Relaxed point defects in Al2TiO5 (Cmcm)

Each is one defect in a periodic cell, named by the atoms that it adds and removes. Nearby atoms may have rearranged, and its site needn't be the most stable one. Unless it was free, the lattice is the bulk crystal's, which may come from another functional.

Ru in place of one Ti atom (Al24O60RuTi11, charge -2), loosely relaxed in r2SCAN:
96
Lattice="3.5921 -9.347 0 8.9803 4.6735 0 3.5921 0 9.6707" pbc="T T T"
Al 3.596 -8.034 0.54
Al 8.984 -3.362 0.542
Al 3.593 1.281 0.525
Al 7.178 1.309 0.523
O 5.389 -7.583 0.633
Al 1.79 -3.351 0.558
Al 5.393 -3.353 0.569
O 3.592 -2.99 0.595
O 7.204 -2.921 0.6
O 10.778 -2.919 0.629
O 5.389 1.771 0.621
O 8.96 1.757 0.598
O 3.597 -0.403 1.011
O 5.417 -5.095 1.13
O 8.981 -5.089 1.125
O 7.188 -0.406 1.102
O 10.742 -0.422 1.128
O 8.963 4.269 1.115
O 7.19 -7.165 2.416
Ti 5.404 -6.411 2.417
Ti 8.981 -6.416 2.416
O 5.504 -2.554 2.415
O 8.997 -2.514 2.417
O 12.573 -2.48 2.419
Ru 3.593 -1.809 2.416
Ti 7.186 -1.723 2.415
Ti 10.771 -1.732 2.416
O 10.664 2.122 2.412
O 7.167 2.167 2.416
Ti 8.978 2.946 2.416
O 5.416 -5.095 3.704
O 8.98 -5.086 3.703
O 12.56 -5.075 3.725
O 7.191 -0.408 3.721
O 10.749 -0.425 3.707
O 3.594 -0.404 3.822
O 5.388 -7.583 4.205
O 3.591 -2.992 4.236
O 7.203 -2.922 4.232
O 10.78 -2.92 4.21
O 5.385 1.77 4.206
O 8.961 1.757 4.228
Al 7.184 -8.068 4.308
Al 5.393 -3.353 4.27
Al 8.984 -3.361 4.3
Al 12.576 -3.362 4.3
Al 7.177 1.311 4.293
Al 10.77 1.321 4.264
Al 5.395 -5.976 5.368
Al 8.975 -5.977 5.37
Al 3.593 -1.312 5.361
Al 7.184 -1.309 5.372
Al 10.776 -1.305 5.376
Al 8.976 3.366 5.365
O 7.185 -6.416 5.483
O 10.767 -6.407 5.476
O 5.394 -1.761 5.492
O 8.987 -1.742 5.488
O 12.576 -1.74 5.472
O 10.768 2.918 5.487
O 5.4 -4.259 5.963
O 8.989 -4.254 5.966
O 12.579 -4.251 5.975
O 3.592 0.423 6.02
O 7.169 0.426 5.957
O 10.765 0.419 5.955
Ti 5.385 -2.937 7.25
O 3.585 -2.19 7.248
O 10.785 -2.184 7.245
Ti 7.177 1.746 7.243
Ti 10.768 1.742 7.233
O 8.973 2.499 7.25
Ti 7.186 -7.602 7.259
O 5.387 -6.849 7.256
O 8.975 -6.84 7.257
Ti 8.979 -2.935 7.266
Ti 12.577 -2.931 7.255
O 7.188 -2.19 7.25
O 5.381 -4.257 8.541
O 8.996 -4.257 8.545
O 12.582 -4.251 8.542
O 7.184 0.424 8.486
O 10.763 0.418 8.52
O 7.19 -8.919 8.55
O 7.184 -6.41 9.047
O 10.776 -6.415 9.022
O 5.381 -1.756 9.01
O 8.988 -1.76 9.009
O 12.578 -1.741 9.017
O 10.769 2.936 9.011
Al 8.985 -5.977 9.137
Al 12.568 -5.981 9.129
Al 7.183 -1.309 9.143
Al 10.777 -1.307 9.132
Al 14.368 -1.3 9.132
Al 12.57 3.367 9.133

Ru in place of one Ti atom (Al24O60RuTi11, atomic moments summing to 1.9 μB), loosely relaxed in r2SCAN:
96
Lattice="3.5921 -9.347 0 8.9803 4.6735 0 3.5921 0 9.6707" pbc="T T T"
Al 3.596 -8.029 0.533
Al 8.989 -3.361 0.533
Al 3.593 1.306 0.545
Al 7.172 1.314 0.523
O 5.391 -7.589 0.64
Al 1.765 -3.362 0.55
Al 5.419 -3.364 0.551
O 7.206 -2.916 0.617
O 10.78 -2.92 0.634
O 5.386 1.763 0.632
O 8.956 1.756 0.616
O 3.592 -2.98 0.719
O 5.417 -5.094 1.132
O 8.981 -5.086 1.127
O 3.592 -0.42 1.085
O 7.19 -0.408 1.115
O 10.75 -0.419 1.127
O 8.965 4.266 1.121
O 7.188 -7.17 2.416
Ti 5.396 -6.407 2.417
Ti 8.976 -6.395 2.418
O 5.477 -2.503 2.414
O 8.994 -2.49 2.416
O 12.576 -2.475 2.417
Ru 3.592 -1.819 2.416
Ti 7.219 -1.704 2.415
Ti 10.78 -1.73 2.415
O 7.168 2.189 2.417
O 10.687 2.171 2.417
Ti 8.943 2.967 2.417
O 5.416 -5.093 3.704
O 8.98 -5.084 3.708
O 12.56 -5.081 3.711
O 3.596 -0.419 3.747
O 7.193 -0.406 3.712
O 10.751 -0.421 3.701
O 3.593 -2.981 4.112
O 5.389 -7.592 4.193
O 7.206 -2.916 4.215
O 10.778 -2.918 4.201
O 5.384 1.763 4.198
O 8.957 1.758 4.216
Al 7.184 -8.04 4.286
Al 5.419 -3.363 4.281
Al 8.988 -3.359 4.302
Al 12.575 -3.357 4.301
Al 7.171 1.317 4.306
Al 10.746 1.31 4.279
Al 5.391 -5.986 5.371
Al 8.974 -5.982 5.377
Al 3.595 -1.287 5.382
Al 7.183 -1.312 5.376
Al 10.777 -1.31 5.374
Al 8.982 3.358 5.376
O 7.182 -6.417 5.482
O 10.769 -6.415 5.484
O 5.376 -1.77 5.457
O 8.985 -1.741 5.492
O 12.574 -1.749 5.475
O 10.794 2.906 5.454
O 5.374 -4.257 5.959
O 8.983 -4.254 5.971
O 12.587 -4.259 5.966
O 3.592 0.429 5.969
O 7.158 0.417 5.97
O 10.798 0.419 5.952
Ti 7.179 1.745 7.247
Ti 10.775 1.727 7.245
O 8.984 2.485 7.233
Ti 7.185 -7.607 7.254
O 5.39 -6.86 7.254
O 8.976 -6.852 7.254
Ti 5.387 -2.951 7.251
Ti 8.977 -2.944 7.255
Ti 12.575 -2.942 7.253
O 3.597 -2.186 7.252
O 7.176 -2.183 7.251
O 10.773 -2.193 7.262
O 7.2 -8.93 8.537
O 5.405 -4.255 8.545
O 8.964 -4.253 8.549
O 12.582 -4.255 8.538
O 7.185 0.432 8.534
O 10.755 0.411 8.526
O 7.186 -6.421 9.037
O 10.779 -6.415 9.016
O 5.398 -1.768 9.046
O 8.963 -1.768 9.044
O 12.578 -1.743 9.017
O 10.771 2.927 9.012
Al 8.984 -5.982 9.132
Al 12.571 -5.982 9.128
Al 7.18 -1.286 9.12
Al 10.775 -1.319 9.124
Al 14.37 -1.311 9.129
Al 12.571 3.362 9.129

Ru in place of one Ti atom (Al24O60RuTi11, charge +4), loosely relaxed in r2SCAN:
96
Lattice="3.5921 -9.347 0 8.9803 4.6735 0 3.5921 0 9.6707" pbc="T T T"
Al 3.599 -8.022 0.529
Al 1.749 -3.406 0.51
Al 5.425 -3.412 0.474
Al 8.983 -3.359 0.539
Al 3.602 1.392 0.534
O 5.404 -7.604 0.641
O 10.78 -2.916 0.637
Al 7.175 1.328 0.556
O 7.163 -2.905 0.66
O 5.384 1.747 0.656
O 8.986 1.764 0.658
O 3.593 -3.083 0.905
O 5.41 -5.1 1.115
O 8.97 -5.082 1.13
O 7.185 -0.402 1.127
O 10.767 -0.422 1.127
O 8.976 4.275 1.122
O 3.588 -0.51 1.159
O 7.18 -7.194 2.418
Ti 5.382 -6.417 2.411
Ti 8.967 -6.38 2.416
O 8.993 -2.471 2.413
O 12.583 -2.485 2.408
O 1.827 -2.412 2.417
O 5.355 -2.402 2.427
Ru 3.593 -1.844 2.421
Ti 7.264 -1.672 2.415
Ti 10.803 -1.741 2.418
O 7.177 2.22 2.419
Ti 8.907 3.01 2.423
O 5.389 -5.102 3.708
O 8.971 -5.087 3.708
O 12.573 -5.075 3.713
O 3.585 -0.501 3.664
O 7.198 -0.391 3.708
O 10.776 -0.414 3.706
O 3.593 -3.074 3.943
O 5.391 -7.608 4.182
O 7.175 -2.905 4.165
O 10.776 -2.913 4.189
O 5.384 1.746 4.184
O 8.992 1.767 4.188
Al 7.186 -7.956 4.293
Al 5.434 -3.407 4.323
Al 8.985 -3.356 4.267
Al 12.57 -3.352 4.311
Al 7.179 1.331 4.303
Al 10.734 1.267 4.354
Al 5.373 -6.012 5.392
Al 8.974 -5.979 5.372
O 5.309 -1.788 5.387
Al 7.172 -1.295 5.358
Al 10.775 -1.327 5.378
O 10.875 2.884 5.41
Al 9.006 3.366 5.381
O 7.175 -6.403 5.481
O 10.784 -6.421 5.469
O 12.565 -1.768 5.488
O 8.97 -1.746 5.466
Al 3.602 -1.229 5.606
O 8.972 -4.249 5.946
O 3.599 0.478 5.913
O 5.357 -4.271 5.966
O 12.603 -4.265 5.969
O 7.146 0.421 5.985
O 10.814 0.401 5.987
O 8.985 -6.828 7.242
Ti 8.972 -2.961 7.202
O 7.142 -2.147 7.201
Ti 7.189 1.79 7.218
O 9.022 2.49 7.196
Ti 7.185 -7.572 7.273
O 5.382 -6.86 7.266
Ti 5.388 -3.002 7.255
Ti 12.563 -2.951 7.259
O 3.628 -2.164 7.303
O 10.735 -2.195 7.294
Ti 10.776 1.698 7.295
O 7.23 -8.937 8.513
O 5.417 -4.278 8.539
O 8.928 -4.259 8.513
O 12.577 -4.249 8.543
O 10.734 0.403 8.556
O 7.197 0.49 8.58
Al 7.175 -1.216 8.894
O 7.192 -6.437 9.024
O 10.793 -6.398 9.001
O 12.555 -1.752 9.038
O 10.783 2.912 9.037
Al 8.986 -5.987 9.095
Al 12.586 -5.961 9.133
O 5.473 -1.792 9.115
O 8.88 -1.786 9.098
Al 10.756 -1.328 9.129
Al 14.361 -1.348 9.126
Al 12.585 3.371 9.148

Ru in place of one Ti atom (Al24O60RuTi11, charge -1, atomic moments summing to 1 μB), loosely relaxed in r2SCAN:
96
Lattice="3.5921 -9.347 0 8.9803 4.6735 0 3.5921 0 9.6707" pbc="T T T"
Al 3.596 -8.031 0.541
Al 8.986 -3.362 0.539
Al 3.593 1.291 0.527
Al 7.177 1.311 0.526
O 5.389 -7.585 0.636
Al 1.789 -3.352 0.551
Al 5.395 -3.354 0.557
O 3.592 -2.971 0.616
O 7.202 -2.921 0.614
O 10.778 -2.92 0.636
O 5.388 1.765 0.627
O 8.962 1.756 0.612
O 3.596 -0.408 1.023
O 5.413 -5.091 1.13
O 8.982 -5.089 1.127
O 7.191 -0.411 1.115
O 10.749 -0.419 1.129
O 8.967 4.265 1.125
O 7.189 -7.16 2.415
Ti 5.401 -6.404 2.417
Ti 8.976 -6.407 2.416
O 5.482 -2.525 2.415
O 8.992 -2.499 2.417
O 12.574 -2.476 2.418
Ru 3.593 -1.785 2.417
Ti 7.194 -1.722 2.416
Ti 10.775 -1.727 2.417
O 10.684 2.147 2.415
O 7.172 2.178 2.416
Ti 8.97 2.95 2.417
O 5.413 -5.091 3.704
O 8.98 -5.086 3.702
O 12.563 -5.081 3.713
O 7.191 -0.412 3.709
O 10.755 -0.422 3.706
O 3.593 -0.407 3.809
O 5.388 -7.586 4.2
O 3.591 -2.973 4.215
O 7.2 -2.92 4.219
O 10.78 -2.921 4.202
O 5.384 1.767 4.201
O 8.963 1.755 4.216
Al 7.184 -8.055 4.304
Al 5.394 -3.354 4.281
Al 8.985 -3.36 4.3
Al 12.576 -3.359 4.297
Al 7.176 1.313 4.293
Al 10.769 1.319 4.275
Al 5.393 -5.981 5.37
Al 8.976 -5.98 5.372
Al 3.592 -1.31 5.372
Al 7.184 -1.312 5.373
Al 10.777 -1.309 5.376
Al 8.978 3.362 5.369
O 7.184 -6.418 5.482
O 10.77 -6.411 5.474
O 5.392 -1.76 5.488
O 8.985 -1.745 5.486
O 12.575 -1.745 5.472
O 10.77 2.917 5.484
O 5.392 -4.26 5.964
O 8.986 -4.255 5.966
O 12.578 -4.255 5.968
O 3.591 0.424 6.01
O 7.171 0.422 5.953
O 10.771 0.416 5.957
O 3.587 -2.193 7.248
O 10.783 -2.192 7.246
Ti 7.178 1.741 7.242
Ti 10.77 1.734 7.239
O 8.975 2.491 7.248
Ti 7.186 -7.607 7.26
O 5.387 -6.857 7.256
O 8.976 -6.848 7.256
Ti 5.386 -2.944 7.251
Ti 8.98 -2.942 7.261
Ti 12.577 -2.94 7.252
O 7.186 -2.193 7.252
O 5.385 -4.258 8.542
O 8.989 -4.258 8.543
O 12.58 -4.254 8.54
O 7.183 0.424 8.494
O 10.765 0.415 8.528
O 7.189 -8.922 8.552
O 7.184 -6.414 9.044
O 10.777 -6.418 9.022
O 5.382 -1.757 9.015
O 8.986 -1.76 9.015
O 12.577 -1.745 9.02
O 10.771 2.931 9.015
Al 8.984 -5.981 9.135
Al 12.569 -5.984 9.127
Al 7.183 -1.309 9.131
Al 10.778 -1.312 9.13
Al 14.368 -1.306 9.131
Al 12.57 3.364 9.13

Ru in place of one Ti atom (Al48O120RuTi23, charge +2, atomic moments summing to 1.9 μB), loosely relaxed in r2SCAN:
192
Lattice="0 9.347 9.6707 0 9.347 -9.6707 -10.7763 9.347 0" pbc="T T T"
O -1.793 11.11 -9.031
O -7.189 15.78 -9.03
O 0.001 8.94 -8.544
O -5.387 13.612 -8.543
Ti 0.001 7.631 -7.254
O -3.593 11.545 -7.253
O 0 11.549 -7.253
Ti -5.387 12.303 -7.253
Ti -1.799 12.292 -7.253
O -8.988 16.215 -7.253
O -5.404 16.239 -7.253
Ti -7.206 16.985 -7.254
O -3.581 8.941 -5.964
O 0.001 8.94 -5.963
O -8.981 13.606 -5.961
O -5.387 13.612 -5.963
O -1.804 13.609 -5.961
O -7.194 18.288 -5.965
O 0 6.432 -5.475
O -5.385 11.106 -5.477
O -1.793 11.11 -5.475
O -7.188 15.78 -5.477
O -3.59 15.781 -5.499
O -8.983 20.457 -5.475
Al -3.591 10.667 -5.375
Al 0 10.664 -5.377
Al -8.982 15.339 -5.386
Al -5.398 15.334 -5.372
Al -3.59 8.043 -4.3
Al 0 8.044 -4.306
Al -8.976 12.713 -4.291
Al -5.388 12.712 -4.295
Al -1.798 12.705 -4.291
Al -7.186 17.39 -4.301
Al -3.593 17.389 -4.289
Al -8.978 22.052 -4.291
O -1.793 7.598 -4.188
O -7.187 12.271 -4.197
O -3.592 12.273 -4.19
O 0 12.269 -4.187
O -8.983 16.946 -4.188
O -5.388 16.943 -4.195
O -3.592 9.767 -3.705
O 0 9.767 -3.691
O -8.98 14.442 -3.711
O -5.388 14.442 -3.705
O -1.778 14.438 -3.696
O -7.185 19.114 -3.706
Ti -1.802 6.399 -2.44
O -3.584 7.158 -2.402
O -0.001 7.175 -2.409
Ti -7.182 11.077 -2.416
Ti -3.595 11.076 -2.42
Ti -0.001 11.095 -2.427
O -8.982 11.837 -2.423
O -5.388 11.83 -2.418
O -1.795 11.837 -2.414
Ti -8.976 15.747 -2.441
Ti -5.389 15.75 -2.418
Ti -1.801 15.746 -2.395
O -7.193 16.506 -2.403
O -3.584 16.505 -2.433
Ti -7.182 20.424 -2.42
O -8.982 21.184 -2.413
O -1.778 5.091 -1.138
O -7.185 9.767 -1.13
O -3.58 9.765 -1.126
O -0.001 9.789 -1.093
O -9 14.439 -1.14
O -5.39 14.442 -1.13
O -1.797 14.443 -1.125
O -7.196 19.114 -1.126
O -3.592 19.114 -1.13
O -8.98 23.789 -1.126
O 0 2.922 -0.649
O -5.389 7.596 -0.64
O -1.775 7.585 -0.605
Al -0.001 8.057 -0.647
O -7.184 12.274 -0.646
O -3.589 12.271 -0.639
O 0 12.282 -0.637
O -9.003 16.933 -0.605
O -5.389 16.943 -0.64
O -1.794 16.946 -0.647
O -7.187 21.617 -0.639
Al -1.798 3.358 -0.544
Al -7.187 8.043 -0.535
Al -3.594 8.042 -0.546
Al -8.978 12.706 -0.546
Al -5.388 12.712 -0.541
Al -1.8 12.713 -0.545
Al -7.185 17.39 -0.546
Al -3.591 17.389 -0.535
Al 0 17.391 -0.53
Al -8.976 22.06 -0.545
Al -5.388 22.059 -0.541
Al 0.001 1.318 0.541
Al -5.399 5.987 0.536
Al -1.824 5.963 0.504
Al -7.185 10.668 0.539
Al -3.598 10.675 0.535
Al 0 10.721 0.538
Al -8.954 15.31 0.501
Al -5.378 15.334 0.537
Al -1.794 15.339 0.55
Al -7.178 20.022 0.535
Al -3.59 20.014 0.539
Al -8.983 24.685 0.549
O -8.983 11.111 0.639
O -5.391 11.106 0.641
O -1.795 11.092 0.647
O -3.588 15.78 0.641
O 0 15.779 0.639
O -8.982 20.438 0.648
O -5.385 20.453 0.641
O -3.59 6.434 0.664
O 0 6.393 0.743
O -7.187 15.781 0.664
O -1.805 4.261 1.126
O -7.194 8.941 1.129
O -3.602 8.942 1.129
O -0.001 8.896 1.139
O -8.971 13.608 1.125
O -5.388 13.612 1.127
O -1.795 13.605 1.125
O -7.174 18.289 1.129
O -3.582 18.288 1.129
O -8.981 22.952 1.125
O -1.756 6.886 2.418
Ru 0 7.571 2.418
Ti -3.658 7.655 2.418
O -7.183 11.546 2.417
O -3.59 11.547 2.418
O 0 11.522 2.418
Ti -8.976 12.292 2.417
Ti -5.388 12.302 2.418
Ti -1.804 12.305 2.418
O -9.021 16.233 2.419
O -5.372 16.239 2.418
O -1.788 16.215 2.417
Ti -7.118 17.002 2.418
Ti -3.57 16.985 2.418
O -7.186 20.895 2.417
Ti -8.972 21.652 2.418
O -3.602 8.942 3.707
O -8.972 13.608 3.709
O -5.387 13.612 3.708
O -1.795 13.605 3.71
O -10.775 18.244 3.695
O -7.174 18.289 3.707
O 0 6.395 4.095
O -5.392 11.106 4.194
O -1.795 11.091 4.187
O -7.186 15.781 4.171
O -3.588 15.78 4.194
O -8.982 20.438 4.187
Al -1.823 5.963 4.334
Al -7.186 10.668 4.295
Al -3.599 10.675 4.3
Al 0 10.722 4.297
Al -8.953 15.311 4.331
Al -5.378 15.334 4.299
Al -1.794 15.338 4.286
Al -7.178 20.022 4.3
O -1.775 7.586 5.441
Al -5.388 12.712 5.376
Al -1.8 12.713 5.38
O -9.001 16.933 5.44
Al -7.183 17.389 5.381
Al 0 8.056 5.482
O -7.184 12.273 5.481
O -3.589 12.27 5.474
O 0 12.282 5.471
O -5.388 16.943 5.475
O -0.001 9.789 5.927
O -3.582 9.766 5.962
O -9 14.439 5.973
O -5.39 14.441 5.966
O -1.797 14.442 5.961
O -7.196 19.113 5.961
O 0 7.175 7.245
O -1.794 11.837 7.248
O -7.193 16.506 7.238
Ti -3.595 11.077 7.255
Ti -0.001 11.094 7.261
O -5.388 11.83 7.253
Ti -8.976 15.746 7.275
Ti -5.389 15.75 7.253
O 0 9.767 8.526
O -5.388 14.442 8.54
O -3.592 12.273 9.025
O -8.983 16.945 9.023

Ru in place of one Ti atom (Al48O120RuTi23, charge +1, atomic moments summing to 2.8 μB), relaxed in r2SCAN:
192
Lattice="0 9.347 9.6707 0 9.347 -9.6707 -10.7763 9.347 0" pbc="T T T"
O -1.796 11.101 -9.029
O -7.196 15.775 -9.036
O 0 8.933 -8.546
O -5.394 13.604 -8.544
Ti 0 7.624 -7.254
O -3.593 11.534 -7.254
O 0 11.542 -7.254
Ti -5.385 12.296 -7.254
Ti -1.799 12.285 -7.254
O -8.988 16.208 -7.253
O -5.413 16.214 -7.253
Ti -7.204 16.974 -7.253
O -3.585 8.932 -5.963
O 0 8.933 -5.961
O -8.984 13.6 -5.962
O -5.394 13.605 -5.963
O -1.821 13.605 -5.969
O -7.191 18.279 -5.963
O -0.001 6.43 -5.472
O -5.389 11.101 -5.475
O -1.796 11.101 -5.478
O -7.197 15.775 -5.469
O -3.614 15.778 -5.476
O -8.98 20.448 -5.478
Al -3.595 10.66 -5.376
Al 0 10.661 -5.377
Al -8.988 15.331 -5.376
Al -5.407 15.33 -5.37
Al -3.586 8.037 -4.294
Al -0.001 8.04 -4.296
Al -8.981 12.705 -4.294
Al -5.389 12.708 -4.295
Al -1.799 12.704 -4.3
Al -7.191 17.384 -4.293
Al -3.598 17.382 -4.294
Al -8.978 22.052 -4.3
O -1.792 7.592 -4.186
O -7.187 12.267 -4.195
O -3.592 12.269 -4.193
O 0 12.271 -4.199
O -8.986 16.94 -4.185
O -5.397 16.942 -4.186
O -3.59 9.764 -3.708
O -0.002 9.767 -3.698
O -8.987 14.435 -3.703
O -5.397 14.436 -3.703
O -1.781 14.436 -3.714
O -7.188 19.111 -3.707
Ti -1.798 6.392 -2.423
O -3.582 7.151 -2.404
O -0.001 7.168 -2.4
Ti -7.187 11.073 -2.416
Ti -3.592 11.073 -2.421
Ti -0.001 11.093 -2.427
O -8.984 11.835 -2.415
O -5.389 11.823 -2.419
O -1.794 11.835 -2.422
Ti -8.981 15.741 -2.423
Ti -5.39 15.748 -2.418
Ti -1.798 15.74 -2.414
O -7.196 16.5 -2.404
O -3.582 16.499 -2.433
Ti -7.187 20.42 -2.421
O -8.983 21.183 -2.422
O -1.781 5.089 -1.122
O -7.188 9.764 -1.129
O -3.576 9.76 -1.132
O -0.001 9.782 -1.112
O -8.998 14.436 -1.122
O -5.382 14.436 -1.133
O -1.792 14.435 -1.133
O -7.201 19.108 -1.132
O -3.59 19.111 -1.13
O -8.986 23.782 -1.134
O -5.381 16.942 -0.65
O -1.792 16.939 -0.652
O 0 2.923 -0.638
O -5.397 7.595 -0.65
O -1.777 7.577 -0.605
Al -0.001 8.059 -0.609
O -7.185 12.269 -0.645
O -3.59 12.267 -0.642
O -0.001 12.272 -0.643
O -9 16.923 -0.606
O -7.188 21.614 -0.642
Al -1.799 3.357 -0.536
Al -7.191 8.037 -0.543
Al -3.598 8.034 -0.542
Al -8.979 12.704 -0.537
Al -5.388 12.708 -0.542
Al -1.797 12.706 -0.543
Al -7.18 17.382 -0.542
Al -3.587 17.384 -0.544
Al -0.001 17.387 -0.541
Al -8.981 22.053 -0.543
Al -5.389 22.055 -0.542
Al 0 1.314 0.541
Al -5.407 5.983 0.534
Al -1.839 5.974 0.538
Al -7.182 10.66 0.539
Al -3.594 10.667 0.533
Al 0 10.677 0.547
Al -8.94 15.32 0.536
Al -5.371 15.33 0.534
Al -1.79 15.331 0.54
Al -7.183 20.015 0.533
Al -3.594 20.007 0.539
Al -8.986 24.678 0.539
O -3.614 6.43 0.641
O -8.981 11.101 0.641
O -5.388 11.102 0.637
O -1.793 11.092 0.644
O -7.165 15.778 0.64
O -3.581 15.775 0.633
O 0 15.777 0.635
O -8.984 20.439 0.644
O -5.389 20.448 0.638
O -0.001 6.363 0.766
O -1.822 4.258 1.132
O -7.191 8.932 1.127
O -3.614 8.941 1.123
O 0 8.884 1.105
O -8.955 13.605 1.132
O -5.383 13.605 1.127
O -1.791 13.6 1.125
O -7.165 18.289 1.123
O -3.585 18.278 1.126
O -8.985 22.947 1.125
O -1.854 6.912 2.417
Ru -0.001 7.536 2.417
Ti -3.654 7.655 2.418
O -7.183 11.534 2.417
O -3.592 11.543 2.417
O 0 11.519 2.417
Ti -8.976 12.286 2.417
Ti -5.39 12.296 2.417
Ti -1.802 12.293 2.417
O -5.365 16.215 2.416
O -1.789 16.209 2.417
O -8.925 16.258 2.419
Ti -7.125 17.002 2.417
Ti -3.573 16.974 2.417
O -7.184 20.891 2.417
Ti -8.975 21.642 2.417
O -3.614 8.942 3.712
O 0 8.885 3.729
O -8.955 13.605 3.702
O -5.382 13.605 3.707
O -1.792 13.6 3.708
O -7.164 18.288 3.711
O -0.001 6.363 4.069
O -5.388 11.101 4.196
O -1.794 11.091 4.189
O -7.164 15.777 4.194
O -3.582 15.775 4.199
O -8.983 20.439 4.19
Al -1.838 5.973 4.298
Al -7.182 10.66 4.295
Al -3.594 10.667 4.301
Al 0 10.678 4.287
Al -8.94 15.321 4.297
Al -5.371 15.33 4.3
Al -1.791 15.331 4.294
Al -7.183 20.014 4.3
O -1.778 7.576 5.44
Al -0.001 8.058 5.442
Al -5.388 12.708 5.376
Al -1.796 12.706 5.377
O -9 16.924 5.44
Al -7.18 17.382 5.376
O -7.184 12.269 5.478
O -3.589 12.267 5.476
O 0 12.271 5.476
O -5.381 16.942 5.484
O -0.001 9.782 5.946
O -3.577 9.76 5.966
O -8.998 14.437 5.956
O -5.382 14.436 5.968
O -1.792 14.435 5.967
O -7.201 19.107 5.965
O -0.001 7.168 7.235
O -7.196 16.499 7.238
Ti -3.591 11.073 7.255
Ti -0.001 11.092 7.261
O -5.389 11.823 7.252
O -1.794 11.835 7.256
Ti -8.981 15.74 7.257
Ti -5.39 15.748 7.253
O -0.001 9.767 8.533
O -5.396 14.436 8.537
O -3.593 12.268 9.027
O -8.986 16.94 9.02
